Relaxed structures from a DFT study of these cases:
- tricarbonyl(1,3-cyclohexadiene)ruthenium adsorbed on a full inhibitor layer of acetylacetone (enol) (bound by Hacac → C5H7O2* + ½ H2; 2.5 per nm²) on bare Ru(0001)
- the reaction Ru(chd)(CO)3 → Ru(chd)(CO)2* + CO* (Ru(chd)(CO)3 = tricarbonyl(1,3-cyclohexadiene)ruthenium) at a full inhibitor layer of acetylacetone (enol) (bound by Hacac → C5H7O2* + ½ H2; 2.5 per nm²) on bare Ru(0001)
- the reaction Ru(chd)(CO)3 → C9H7O3Ru* + H* (by C-H scission; Ru(chd)(CO)3 = tricarbonyl(1,3-cyclohexadiene)ruthenium) at a full inhibitor layer of acetylacetone (enol) (bound by Hacac → C5H7O2* + ½ H2; 2.5 per nm²) on bare Ru(0001)
- the reaction [C5H7O2]* + Ru(chd)(CO)3 → [C5H7O2]Ru(chd)(CO)2* + CO (Ru(chd)(CO)3 = tricarbonyl(1,3-cyclohexadiene)ruthenium) at a full inhibitor layer of acetylacetone (enol) (bound by Hacac → C5H7O2* + ½ H2; 2.5 per nm²) on bare Ru(0001)
- tricarbonyl(1,3-cyclohexadiene)ruthenium adsorbed on a full inhibitor layer of acetylacetone (enol) (bound by Hacac → C5H7O2* + ½ H2; 2.5 per nm²), less one molecule per cell, on bare Ru(0001)
- the reaction Ru(chd)(CO)3 → C9H7O3Ru* + H* (by C-H scission; Ru(chd)(CO)3 = tricarbonyl(1,3-cyclohexadiene)ruthenium) at a full inhibitor layer of acetylacetone (enol) (bound by Hacac → C5H7O2* + ½ H2; 2.5 per nm²), less one molecule per cell, on bare Ru(0001)
- the reaction [C5H7O2]* + Ru(chd)(CO)3 → [C5H7O2]Ru(chd)(CO)2* + CO (Ru(chd)(CO)3 = tricarbonyl(1,3-cyclohexadiene)ruthenium) at a full inhibitor layer of acetylacetone (enol) (bound by Hacac → C5H7O2* + ½ H2; 2.5 per nm²), less one molecule per cell, on bare Ru(0001)

They can include metastable forms and reference structures, such as a clean host or a free molecule. Learned potentials proposed many of the starting structures, and made any amorphous part.

A slab (C24H29O9Ru101), relaxed in r2SCAN+rVV10 with the first 50 atoms held:
163
Lattice="13.485 0 0 -6.7425 11.6784 0 0 0 27.5" pbc="T T F"
Ru 0 1.557 6
Ru 2.697 1.557 6
Ru 5.394 1.557 6
Ru 8.091 1.557 6
Ru 10.788 1.557 6
Ru -1.349 3.893 6
Ru 1.348 3.893 6
Ru 4.045 3.893 6
Ru 6.742 3.893 6
Ru 9.439 3.893 6
Ru -2.697 6.229 6
Ru 0 6.229 6
Ru 2.697 6.229 6
Ru 5.394 6.229 6
Ru 8.091 6.229 6
Ru -4.046 8.564 6
Ru -1.349 8.564 6
Ru 1.348 8.564 6
Ru 4.045 8.564 6
Ru 6.742 8.564 6
Ru -5.394 10.9 6
Ru -2.697 10.9 6
Ru 0 10.9 6
Ru 2.697 10.9 6
Ru 5.394 10.9 6
Ru 1.348 0.779 8.126
Ru 4.045 0.779 8.126
Ru 6.742 0.779 8.126
Ru 9.439 0.779 8.126
Ru 12.136 0.779 8.126
Ru 0 3.114 8.126
Ru 2.697 3.114 8.126
Ru 5.394 3.114 8.126
Ru 8.091 3.114 8.126
Ru 10.788 3.114 8.126
Ru -1.349 5.45 8.126
Ru 1.348 5.45 8.126
Ru 4.045 5.45 8.126
Ru 6.742 5.45 8.126
Ru 9.439 5.45 8.126
Ru -2.697 7.786 8.126
Ru 0 7.786 8.126
Ru 2.697 7.786 8.126
Ru 5.394 7.786 8.126
Ru 8.091 7.786 8.126
Ru -4.046 10.121 8.126
Ru -1.349 10.121 8.126
Ru 1.348 10.121 8.126
Ru 4.045 10.121 8.126
Ru 6.742 10.121 8.126
Ru -0.009 1.555 10.231
Ru 2.691 1.557 10.235
Ru 5.411 1.564 10.234
Ru 1.362 3.89 10.237
Ru 8.088 6.23 10.24
Ru -4.054 8.563 10.248
Ru 1.347 8.567 10.247
Ru 4.044 8.557 10.247
Ru 6.751 8.566 10.25
Ru -5.392 10.912 10.242
Ru -2.697 10.884 10.213
Ru 0.006 10.899 10.242
Ru 2.697 10.899 10.223
Ru 5.384 10.906 10.237
Ru 10.784 1.548 10.25
Ru 8.1 1.553 10.256
Ru -1.343 3.898 10.258
Ru 4.031 3.9 10.275
Ru 6.757 3.903 10.268
Ru 9.437 3.898 10.253
Ru -2.71 6.223 10.251
Ru 0.002 6.214 10.269
Ru 2.705 6.211 10.263
Ru 5.404 6.22 10.256
Ru -1.348 8.556 10.253
Ru 6.725 0.749 12.282
Ru 4.058 0.773 12.275
Ru 12.135 0.753 12.302
Ru 0.015 3.105 12.28
Ru 5.419 3.115 12.287
Ru 8.114 3.111 12.316
Ru 10.809 3.076 12.254
Ru -1.382 5.453 12.31
Ru 6.797 5.462 12.321
Ru 9.482 5.453 12.342
Ru -2.695 7.795 12.305
Ru 0.004 7.777 12.268
Ru 2.687 7.808 12.289
Ru 5.42 7.806 12.296
Ru 8.092 7.827 12.277
Ru -4.093 10.131 12.344
Ru -1.365 10.101 12.284
Ru 1.314 10.089 12.32
Ru 4.064 10.122 12.286
Ru 6.759 10.09 12.302
Ru 1.231 0.783 12.384
Ru 9.474 0.802 12.429
Ru 2.728 3.042 12.387
Ru 4.07 5.439 12.413
Ru 1.327 5.455 12.366
H 5.35 10.805 13.387
C 4.013 2.288 13.939
C -2.95 10.89 13.886
H -1.768 5.341 14.233
C -2.912 5.414 14.236
H 0.204 3.202 14.273
H 7.218 5.646 14.313
O 6.811 0.608 14.365
C 0.701 1.015 14.407
O 5.043 2.842 14.393
C 5.058 6.109 14.435
O 2.707 7.638 14.393
O -2.718 7.759 14.428
O -1.953 10.294 14.355
C 1.092 11.444 14.435
C 9.155 0.339 14.536
C 9.404 1.731 14.45
O 8.311 2.634 14.512
H 11.227 2.967 14.548
C 2.573 6.315 14.468
O 5.163 7.506 14.46
H 4.184 7.815 14.537
C 0.964 10.029 14.493
Ru 2.835 0.814 14.564
H 7.504 2.019 14.589
C 3.775 5.522 14.579
C 1.272 5.741 14.551
H 10.21 4.565 14.803
H 0.004 9.633 14.794
H 0.5 6.437 14.875
C -3.259 6.669 14.861
H 1.821 9.507 14.898
H 3.197 11.383 14.933
C 0.353 2.334 14.95
H 3.703 4.526 14.99
H 1.233 4.766 15.024
C 6.305 5.481 14.953
H -5.853 10.639 15.028
C 10.645 2.232 15.117
H 6.186 4.424 15.151
H 11.321 1.394 15.28
H -3.398 8.913 15.443
C -5.909 11.671 15.369
H 6.588 6.016 15.865
C 9.331 6.721 15.965
H 10.396 2.687 16.084
C 3.647 0.729 16.245
O -4.042 9.072 16.188
C 0.237 2.621 16.259
H 8.92 5.794 16.341
H -0.009 3.632 16.572
C -4.527 7.901 16.555
C 0.378 0.179 16.79
H 6.052 11.587 16.831
O 4.153 0.649 17.28
C 0.559 1.605 17.306
H 7.068 8.507 17.275
H -5.845 11.152 17.442
H 1.604 1.753 17.612
C 7.957 7.989 17.648
H 7.669 7.004 18.009
H -0.043 1.771 18.203
H 8.353 8.582 18.475

A slab (C24H29O9Ru101), relaxed in r2SCAN+rVV10 with the first 50 atoms held:
163
Lattice="13.485 0 0 -6.7425 11.6784 0 0 0 27.5" pbc="T T F"
Ru 0 1.557 6
Ru 2.697 1.557 6
Ru 5.394 1.557 6
Ru 8.091 1.557 6
Ru 10.788 1.557 6
Ru -1.349 3.893 6
Ru 1.348 3.893 6
Ru 4.045 3.893 6
Ru 6.742 3.893 6
Ru 9.439 3.893 6
Ru -2.697 6.229 6
Ru 0 6.229 6
Ru 2.697 6.229 6
Ru 5.394 6.229 6
Ru 8.091 6.229 6
Ru -4.046 8.564 6
Ru -1.349 8.564 6
Ru 1.348 8.564 6
Ru 4.045 8.564 6
Ru 6.742 8.564 6
Ru -5.394 10.9 6
Ru -2.697 10.9 6
Ru 0 10.9 6
Ru 2.697 10.9 6
Ru 5.394 10.9 6
Ru 1.348 0.779 8.126
Ru 4.045 0.779 8.126
Ru 6.742 0.779 8.126
Ru 9.439 0.779 8.126
Ru 12.136 0.779 8.126
Ru 0 3.114 8.126
Ru 2.697 3.114 8.126
Ru 5.394 3.114 8.126
Ru 8.091 3.114 8.126
Ru 10.788 3.114 8.126
Ru -1.349 5.45 8.126
Ru 1.348 5.45 8.126
Ru 4.045 5.45 8.126
Ru 6.742 5.45 8.126
Ru 9.439 5.45 8.126
Ru -2.697 7.786 8.126
Ru 0 7.786 8.126
Ru 2.697 7.786 8.126
Ru 5.394 7.786 8.126
Ru 8.091 7.786 8.126
Ru -4.046 10.121 8.126
Ru -1.349 10.121 8.126
Ru 1.348 10.121 8.126
Ru 4.045 10.121 8.126
Ru 6.742 10.121 8.126
Ru 10.784 1.548 10.25
Ru -0.008 1.556 10.232
Ru 2.69 1.557 10.235
Ru 5.411 1.564 10.234
Ru 1.362 3.889 10.236
Ru 8.088 6.23 10.24
Ru -4.054 8.563 10.248
Ru 1.347 8.567 10.247
Ru 4.044 8.558 10.246
Ru 6.752 8.566 10.249
Ru -5.392 10.913 10.241
Ru -2.698 10.884 10.213
Ru 0.007 10.899 10.242
Ru 2.696 10.899 10.223
Ru 5.383 10.905 10.237
Ru 8.1 1.553 10.257
Ru -1.344 3.897 10.258
Ru 4.03 3.899 10.275
Ru 6.757 3.902 10.269
Ru 9.437 3.897 10.252
Ru -2.711 6.223 10.251
Ru 0.002 6.214 10.269
Ru 2.704 6.211 10.262
Ru 5.404 6.22 10.256
Ru -1.348 8.555 10.252
Ru 4.059 0.772 12.274
Ru 6.725 0.75 12.281
Ru 12.135 0.755 12.302
Ru 0.015 3.106 12.28
Ru 5.418 3.115 12.287
Ru 8.113 3.11 12.317
Ru 10.809 3.076 12.253
Ru -1.383 5.454 12.31
Ru 6.796 5.462 12.323
Ru 9.481 5.453 12.342
Ru -2.696 7.794 12.304
Ru 0.005 7.777 12.268
Ru 2.688 7.809 12.289
Ru 5.42 7.807 12.296
Ru 8.092 7.827 12.276
Ru -4.095 10.131 12.344
Ru -1.365 10.101 12.282
Ru 1.314 10.089 12.319
Ru 4.064 10.122 12.286
Ru 6.759 10.091 12.302
Ru 1.23 0.783 12.385
Ru 9.475 0.803 12.43
Ru 2.729 3.042 12.386
Ru 4.069 5.439 12.41
Ru 1.328 5.453 12.366
H 5.351 10.805 13.386
C 4.012 2.288 13.939
C -2.949 10.888 13.883
H -1.764 5.342 14.23
C -2.909 5.41 14.235
H 0.19 3.194 14.282
H 7.224 5.634 14.3
O 6.809 0.605 14.365
C 0.703 1.011 14.409
O 5.042 2.845 14.392
C 5.063 6.111 14.433
O 2.708 7.637 14.393
O -2.727 7.756 14.426
O -1.954 10.288 14.354
C 1.089 11.44 14.435
C 9.153 0.333 14.535
C 9.404 1.725 14.453
O 8.313 2.631 14.514
C 2.577 6.313 14.468
O 5.165 7.508 14.459
H 4.185 7.815 14.537
C 0.961 10.026 14.493
Ru 2.838 0.811 14.564
H 7.504 2.018 14.591
H 11.22 2.968 14.572
C 3.781 5.522 14.578
C 1.277 5.736 14.552
H 10.219 4.56 14.803
H 0.001 9.627 14.792
C 6.311 5.483 14.946
H 0.504 6.429 14.878
C -3.257 6.664 14.865
H 1.819 9.503 14.897
H 3.194 11.376 14.932
C 0.353 2.328 14.957
H 3.71 4.526 14.987
H 1.241 4.76 15.022
H -5.848 10.634 15.024
C 10.644 2.221 15.128
H 6.189 4.428 15.156
H 11.323 1.383 15.277
H -3.408 8.907 15.446
C -5.902 11.665 15.368
H 6.607 6.027 15.848
C 9.345 6.71 15.978
H 10.392 2.657 16.103
C 3.658 0.721 16.242
O -4.046 9.062 16.197
C 0.245 2.612 16.267
H 8.945 5.78 16.359
H -0.004 3.62 16.583
C -4.513 7.886 16.574
C 0.392 0.169 16.792
H 6.067 11.575 16.839
O 4.165 0.636 17.276
C 0.575 1.594 17.31
H 7.094 8.489 17.332
H -5.825 11.14 17.438
H 1.623 1.742 17.608
C 7.989 7.967 17.684
H 7.707 6.98 18.043
H -0.02 1.756 18.212
H 8.401 8.553 18.508

A slab (C24H29O9Ru101), relaxed in r2SCAN+rVV10 with the first 50 atoms held:
163
Lattice="13.485 0 0 -6.7425 11.6784 0 0 0 27.5" pbc="T T F"
Ru 0 1.557 6
Ru 2.697 1.557 6
Ru 5.394 1.557 6
Ru 8.091 1.557 6
Ru 10.788 1.557 6
Ru -1.349 3.893 6
Ru 1.348 3.893 6
Ru 4.045 3.893 6
Ru 6.742 3.893 6
Ru 9.439 3.893 6
Ru -2.697 6.229 6
Ru 0 6.229 6
Ru 2.697 6.229 6
Ru 5.394 6.229 6
Ru 8.091 6.229 6
Ru -4.046 8.564 6
Ru -1.349 8.564 6
Ru 1.348 8.564 6
Ru 4.045 8.564 6
Ru 6.742 8.564 6
Ru -5.394 10.9 6
Ru -2.697 10.9 6
Ru 0 10.9 6
Ru 2.697 10.9 6
Ru 5.394 10.9 6
Ru 1.348 0.779 8.126
Ru 4.045 0.779 8.126
Ru 6.742 0.779 8.126
Ru 9.439 0.779 8.126
Ru 12.136 0.779 8.126
Ru 0 3.114 8.126
Ru 2.697 3.114 8.126
Ru 5.394 3.114 8.126
Ru 8.091 3.114 8.126
Ru 10.788 3.114 8.126
Ru -1.349 5.45 8.126
Ru 1.348 5.45 8.126
Ru 4.045 5.45 8.126
Ru 6.742 5.45 8.126
Ru 9.439 5.45 8.126
Ru -2.697 7.786 8.126
Ru 0 7.786 8.126
Ru 2.697 7.786 8.126
Ru 5.394 7.786 8.126
Ru 8.091 7.786 8.126
Ru -4.046 10.121 8.126
Ru -1.349 10.121 8.126
Ru 1.348 10.121 8.126
Ru 4.045 10.121 8.126
Ru 6.742 10.121 8.126
Ru 0.004 1.561 10.245
Ru 10.783 1.553 10.248
Ru -1.351 3.897 10.246
Ru 1.352 3.889 10.238
Ru 4.044 3.887 10.24
Ru 2.708 6.219 10.24
Ru 5.396 6.229 10.236
Ru -1.351 8.567 10.243
Ru 1.349 8.57 10.243
Ru -5.394 10.903 10.248
Ru -2.706 10.905 10.25
Ru 0.008 10.917 10.245
Ru 2.712 10.907 10.223
Ru 8.094 1.548 10.266
Ru 2.697 1.555 10.265
Ru 5.39 1.56 10.251
Ru 6.753 3.893 10.251
Ru 9.437 3.898 10.258
Ru -2.71 6.227 10.252
Ru 0.007 6.22 10.255
Ru 8.092 6.24 10.267
Ru -4.054 8.554 10.253
Ru 4.044 8.558 10.27
Ru 6.741 8.565 10.275
Ru 5.385 10.904 10.252
Ru 1.291 0.776 12.35
Ru 6.674 0.771 12.332
Ru 12.172 0.77 12.283
Ru -0.02 3.105 12.276
Ru 2.696 3.109 12.338
Ru 5.409 3.104 12.265
Ru 8.086 3.1 12.325
Ru 10.837 3.102 12.278
Ru -1.332 5.433 12.271
Ru 6.743 5.422 12.279
Ru -2.654 7.784 12.295
Ru -0.011 7.79 12.254
Ru 2.671 7.798 12.296
Ru 5.373 7.777 12.323
Ru -4.034 10.123 12.294
Ru -1.357 10.144 12.262
Ru 1.315 10.099 12.299
Ru 4.07 10.131 12.283
Ru 6.691 10.155 12.306
Ru 4.046 0.779 12.362
Ru 1.305 5.447 12.358
Ru 4.079 5.377 12.422
Ru 9.476 5.427 12.352
Ru 8.068 7.818 12.405
Ru 9.497 0.802 12.454
C 2.667 1.537 13.727
H 6.925 5.21 14.423
C 4.828 5.858 14.407
C 2.339 6.215 14.448
O 2.567 7.53 14.388
O -2.752 7.742 14.402
O -4.112 9.826 14.446
C 0.902 10.021 14.419
O 6.825 0.59 14.511
C 9.441 1.72 14.452
O 8.33 2.609 14.51
C 3.501 5.347 14.526
C 9.782 5.562 14.516
C 1.017 5.707 14.546
C -3.844 6.984 14.46
O 5.039 7.257 14.505
C 8.226 9.049 14.489
H 6.786 10.683 14.535
C 1.128 11.428 14.456
C 9.197 0.317 14.554
H 7.541 1.981 14.613
H 11.044 3.195 14.6
H 4.089 7.62 14.586
C 8.355 7.643 14.575
H -3.35 9.156 14.564
H -0.11 9.732 14.715
H -2.709 5.261 14.842
H 0.255 6.429 14.832
H 1.668 9.383 14.847
O 2.564 1.572 14.922
H 3.359 4.354 14.94
H 5.738 4.024 14.98
H 0.899 4.719 14.98
H 8.985 5 14.995
C 5.971 5.087 14.979
H 7.531 7.104 15.018
H 3.236 11.36 14.96
C 10.643 2.313 15.123
C 7.082 9.781 15.105
H 11.448 1.58 15.179
H 6.222 9.131 15.236
H 4.572 2.541 15.889
H 6.175 5.414 16.007
H 10.368 2.643 16.132
H 7.422 10.163 16.075
H 6.949 3.122 16.547
C 4.955 2.203 16.847
C -1.976 10.803 16.768
Ru 6.193 0.346 16.88
O -2.861 10.09 16.974
C 6.301 2.531 17.184
C 0.743 10.743 17.342
H 3.056 1.544 17.552
O 1.522 9.98 17.721
C 3.922 2.075 17.949
H 3.57 3.074 18.239
C 6.851 1.855 18.292
H 7.885 1.982 18.59
C 5.936 0.907 18.898
C 4.509 1.341 19.167
H 3.911 0.459 19.407
H 6.358 0.249 19.653
H 4.49 1.98 20.059

A slab (C23H29O8Ru101), relaxed in r2SCAN+rVV10 with the first 50 atoms held:
161
Lattice="13.485 0 0 -6.7425 11.6784 0 0 0 27.5" pbc="T T F"
Ru 0 1.557 6
Ru 2.697 1.557 6
Ru 5.394 1.557 6
Ru 8.091 1.557 6
Ru 10.788 1.557 6
Ru -1.349 3.893 6
Ru 1.348 3.893 6
Ru 4.045 3.893 6
Ru 6.742 3.893 6
Ru 9.439 3.893 6
Ru -2.697 6.229 6
Ru 0 6.229 6
Ru 2.697 6.229 6
Ru 5.394 6.229 6
Ru 8.091 6.229 6
Ru -4.046 8.564 6
Ru -1.349 8.564 6
Ru 1.348 8.564 6
Ru 4.045 8.564 6
Ru 6.742 8.564 6
Ru -5.394 10.9 6
Ru -2.697 10.9 6
Ru 0 10.9 6
Ru 2.697 10.9 6
Ru 5.394 10.9 6
Ru 1.348 0.779 8.126
Ru 4.045 0.779 8.126
Ru 6.742 0.779 8.126
Ru 9.439 0.779 8.126
Ru 12.136 0.779 8.126
Ru 0 3.114 8.126
Ru 2.697 3.114 8.126
Ru 5.394 3.114 8.126
Ru 8.091 3.114 8.126
Ru 10.788 3.114 8.126
Ru -1.349 5.45 8.126
Ru 1.348 5.45 8.126
Ru 4.045 5.45 8.126
Ru 6.742 5.45 8.126
Ru 9.439 5.45 8.126
Ru -2.697 7.786 8.126
Ru 0 7.786 8.126
Ru 2.697 7.786 8.126
Ru 5.394 7.786 8.126
Ru 8.091 7.786 8.126
Ru -4.046 10.121 8.126
Ru -1.349 10.121 8.126
Ru 1.348 10.121 8.126
Ru 4.045 10.121 8.126
Ru 6.742 10.121 8.126
Ru 2.691 1.555 10.25
Ru -1.345 3.893 10.248
Ru 1.354 3.897 10.242
Ru 4.045 3.896 10.242
Ru 2.708 6.219 10.247
Ru 5.396 6.227 10.239
Ru -1.353 8.569 10.246
Ru 1.351 8.573 10.245
Ru -5.399 10.901 10.249
Ru -2.704 10.904 10.248
Ru 0.011 10.915 10.245
Ru 2.713 10.906 10.225
Ru 0.003 1.554 10.254
Ru 5.391 1.561 10.251
Ru 8.096 1.55 10.265
Ru 10.786 1.552 10.253
Ru 6.747 3.892 10.252
Ru 9.439 3.898 10.257
Ru -2.709 6.227 10.25
Ru 0.009 6.217 10.259
Ru 8.092 6.241 10.264
Ru -4.053 8.559 10.256
Ru 4.045 8.559 10.27
Ru 6.745 8.567 10.277
Ru 5.384 10.905 10.259
Ru 1.334 0.807 12.292
Ru 4.016 0.807 12.281
Ru 6.679 0.778 12.308
Ru 12.169 0.773 12.293
Ru 0.018 3.084 12.288
Ru 2.701 3.072 12.28
Ru 5.374 3.092 12.269
Ru 8.087 3.106 12.321
Ru 10.839 3.105 12.281
Ru -1.332 5.433 12.272
Ru 6.747 5.422 12.282
Ru -2.654 7.779 12.293
Ru -0.01 7.789 12.253
Ru 2.675 7.806 12.298
Ru 5.377 7.78 12.322
Ru -4.032 10.15 12.31
Ru -1.355 10.136 12.26
Ru 1.313 10.102 12.312
Ru 4.071 10.132 12.288
Ru 6.698 10.156 12.306
Ru 4.084 5.377 12.44
Ru 9.479 5.424 12.35
Ru 1.304 5.456 12.362
Ru 8.069 7.824 12.418
Ru 9.495 0.803 12.462
O 6.77 0.608 14.437
H 6.926 5.18 14.44
C 4.84 5.858 14.42
O 2.589 7.566 14.396
O -2.749 7.725 14.404
C 0.833 10.032 14.436
C 1.071 11.434 14.441
C 9.404 1.72 14.461
O 8.311 2.634 14.509
C 3.501 5.374 14.539
C 9.804 5.538 14.514
C 1.021 5.759 14.544
C 2.35 6.253 14.454
C -3.837 6.956 14.461
O 5.058 7.26 14.502
C 8.219 9.011 14.473
O -4.108 9.787 14.468
C 9.138 0.322 14.564
H 7.509 2.045 14.62
H 11.028 3.167 14.61
H 4.11 7.629 14.582
C 8.358 7.604 14.574
H -3.348 9.098 14.553
H 6.82 10.672 14.583
H -0.19 9.753 14.695
H -2.682 5.244 14.832
H 0.267 6.492 14.825
H 3.41 0.294 14.902
H 4.289 2.567 14.944
H 1.583 9.385 14.878
H 3.336 4.389 14.959
H 0.887 4.777 14.986
H 9.014 4.964 14.99
C 5.982 5.094 15.015
H 7.539 7.058 15.019
H 3.166 11.361 14.983
C 10.61 2.295 15.137
H 5.757 4.031 15.071
C 7.077 9.735 15.109
H 11.402 1.548 15.197
H 6.199 9.101 15.178
C 3.662 0.704 15.879
C 4.159 2.034 15.887
H 6.206 5.472 16.022
H 10.334 2.629 16.145
H 7.391 10.043 16.114
Ru 5.798 0.728 16.567
H 1.784 0.552 16.9
C 2.82 0.216 17.041
C -0.973 10.591 17.042
H -3.945 10.803 17.03
C 4.684 2.514 17.106
H 5.134 3.493 17.208
C 7.445 1.151 17.361
O -1.133 9.53 17.47
O 8.435 1.414 17.894
C 4.653 1.52 18.164
C 3.376 0.733 18.379
H 2.641 1.368 18.889
H 5.182 1.779 19.077
H -3.158 11.578 19.054

A slab (C24H29O9Ru101), relaxed in r2SCAN+rVV10 with the first 50 atoms held:
163
Lattice="13.485 0 0 -6.7425 11.6784 0 0 0 27.5" pbc="T T F"
Ru 0 1.557 6
Ru 2.697 1.557 6
Ru 5.394 1.557 6
Ru 8.091 1.557 6
Ru 10.788 1.557 6
Ru -1.349 3.893 6
Ru 1.348 3.893 6
Ru 4.045 3.893 6
Ru 6.742 3.893 6
Ru 9.439 3.893 6
Ru -2.697 6.229 6
Ru 0 6.229 6
Ru 2.697 6.229 6
Ru 5.394 6.229 6
Ru 8.091 6.229 6
Ru -4.046 8.564 6
Ru -1.349 8.564 6
Ru 1.348 8.564 6
Ru 4.045 8.564 6
Ru 6.742 8.564 6
Ru -5.394 10.9 6
Ru -2.697 10.9 6
Ru 0 10.9 6
Ru 2.697 10.9 6
Ru 5.394 10.9 6
Ru 1.348 0.779 8.126
Ru 4.045 0.779 8.126
Ru 6.742 0.779 8.126
Ru 9.439 0.779 8.126
Ru 12.136 0.779 8.126
Ru 0 3.114 8.126
Ru 2.697 3.114 8.126
Ru 5.394 3.114 8.126
Ru 8.091 3.114 8.126
Ru 10.788 3.114 8.126
Ru -1.349 5.45 8.126
Ru 1.348 5.45 8.126
Ru 4.045 5.45 8.126
Ru 6.742 5.45 8.126
Ru 9.439 5.45 8.126
Ru -2.697 7.786 8.126
Ru 0 7.786 8.126
Ru 2.697 7.786 8.126
Ru 5.394 7.786 8.126
Ru 8.091 7.786 8.126
Ru -4.046 10.121 8.126
Ru -1.349 10.121 8.126
Ru 1.348 10.121 8.126
Ru 4.045 10.121 8.126
Ru 6.742 10.121 8.126
Ru -0.008 1.56 10.245
Ru 5.4 1.555 10.228
Ru 8.099 1.553 10.244
Ru 10.784 1.556 10.237
Ru -1.349 3.906 10.244
Ru 4.021 3.905 10.25
Ru 6.765 3.912 10.231
Ru -2.705 6.233 10.248
Ru 5.396 6.222 10.244
Ru 1.347 8.572 10.245
Ru -5.397 10.888 10.224
Ru -2.709 10.892 10.237
Ru 0.003 10.9 10.245
Ru 2.7 10.904 10.224
Ru 2.681 1.562 10.263
Ru 1.368 3.892 10.26
Ru 9.442 3.896 10.25
Ru 0.007 6.221 10.257
Ru 2.713 6.215 10.253
Ru 8.088 6.241 10.257
Ru -4.044 8.569 10.257
Ru -1.353 8.567 10.262
Ru 4.04 8.556 10.261
Ru 6.742 8.561 10.26
Ru 5.393 10.906 10.255
Ru 5.445 3.135 12.235
Ru 12.115 0.722 12.285
Ru 4.047 0.81 12.346
Ru 6.739 0.753 12.275
Ru -0.026 3.136 12.3
Ru 8.101 3.117 12.293
Ru 10.811 3.108 12.267
Ru 6.752 5.442 12.272
Ru 9.463 5.429 12.322
Ru -1.337 5.459 12.264
Ru 1.31 5.481 12.344
Ru -2.673 7.778 12.311
Ru -0.007 7.784 12.261
Ru 2.67 7.803 12.289
Ru 5.382 7.785 12.314
Ru -1.372 10.119 12.302
Ru 1.316 10.098 12.323
Ru 4.061 10.125 12.273
Ru 6.698 10.12 12.296
Ru 1.312 0.765 12.421
Ru 9.492 0.796 12.42
Ru 4.085 5.419 12.445
Ru 8.085 7.831 12.35
Ru -4.098 10.161 12.361
Ru 2.7 3.05 12.476
H 6.67 11.635 13.394
C 1.202 2.142 13.938
C 4.261 2.352 13.894
C -3.014 11.113 13.876
O 5.3 2.885 14.32
O 6.871 0.641 14.361
C 9.426 1.814 14.408
O 0.212 2.718 14.441
H 11.138 3.222 14.363
C 2.349 6.284 14.441
C -3.874 6.88 14.418
O -2.779 7.631 14.415
O 2.56 7.604 14.38
O -2.067 10.435 14.355
C 1.169 11.496 14.438
C 9.227 0.413 14.543
O 8.302 2.668 14.469
C 9.742 5.465 14.471
C 1.02 5.785 14.513
C 4.837 5.959 14.525
O 5.006 7.366 14.475
H 4.039 7.709 14.532
C 1.012 10.086 14.5
H 7.513 2.022 14.559
C 3.518 5.439 14.574
C 8.33 7.561 14.584
Ru 2.853 1.27 14.695
H 6.797 4.972 14.743
H 7.446 6.953 14.698
H -2.747 5.166 14.787
H 0.269 6.523 14.791
H 0.034 9.731 14.804
H 0.872 4.797 14.934
H 8.94 4.896 14.928
H 1.847 9.533 14.911
C 10.663 2.43 14.979
H 3.397 4.459 15.036
H 3.283 11.488 14.96
H 11.43 1.671 15.128
C 5.931 5.306 15.33
C 8.298 8.761 15.308
H -3.316 8.853 15.25
H 6.176 8.903 15.404
H 7.064 10.452 15.484
O -4.09 9.339 15.694
H 5.542 4.428 15.841
C 7.056 9.404 15.79
H 10.427 2.919 15.931
H 5.299 1.155 16.073
H 6.273 6.031 16.074
H 0.627 0.689 16.488
C 4.289 1.173 16.477
C 3.56 2.376 16.471
H 1.469 3.036 16.477
C 1.698 0.851 16.614
C 2.156 2.2 16.55
H 7.049 9.385 16.884
H -2.424 10.79 16.968
C 3.935 0.038 17.401
H -4.655 10.603 17.514
C -4.324 11.634 17.597
H 4.453 0.17 18.359
H 2.141 0.296 18.604
